Relaxed crystal structures

Y5Al2Bi (I4/mcm), relaxed in r2SCAN+rVV10:
{"group": "I4/mcm", "cell": {"a": 8.222, "c": 12.939}, "sites": [["Y", "4c", 0, 0, 0], ["Y", "16l", 0.157, 0.657, 0.1446], ["Al", "8h", 0.3605, 0.8605, 0], ["Bi", "4a", 0, 0, 0.25]]}

Y5Al2Te2 (Cmce), relaxed in r2SCAN+rVV10:
{"group": "Cmce", "cell": {"a": 15.413, "b": 7.973, "c": 7.94}, "sites": [["Y", "4a", 0, 0, 0], ["Y", "16g", 0.1304, 0.1695, 0.3309], ["Al", "8f", 0, 0.122, 0.6206], ["Te", "8d", 0.2051, 0, 0]]}

Y10Ge3Bi3 (P-62m), relaxed in r2SCAN+rVV10:
{"group": "P-62m", "cell": {"a": 8.81, "c": 6.383}, "sites": [["Y", "3f", 0.2442, 0, 0], ["Y", "3g", 0.7578, 0, 0.5], ["Y", "4h", "1/3", "2/3", 0.2389], ["Ge", "3f", 0.6139, 0, 0], ["Bi", "3g", 0.3943, 0, 0.5]]}

Y5Al2Sn (I4/mcm), relaxed in r2SCAN+rVV10:
{"group": "I4/mcm", "cell": {"a": 7.97, "c": 13.689}, "sites": [["Y", "4c", 0, 0, 0], ["Y", "16l", 0.1652, 0.6652, 0.1461], ["Al", "8h", 0.3754, 0.8754, 0], ["Sn", "4a", 0, 0, 0.25]]}

Y3Bi2Te (Immm), relaxed in r2SCAN+rVV10:
{"group": "Immm", "cell": {"a": 4.42, "b": 6.24, "c": 13.238}, "sites": [["Y", "2a", 0, 0, 0], ["Y", "4i", 0, 0, 0.331], ["Bi", "4j", 0.5, 0, 0.166], ["Te", "2d", 0.5, 0, 0.5]]}
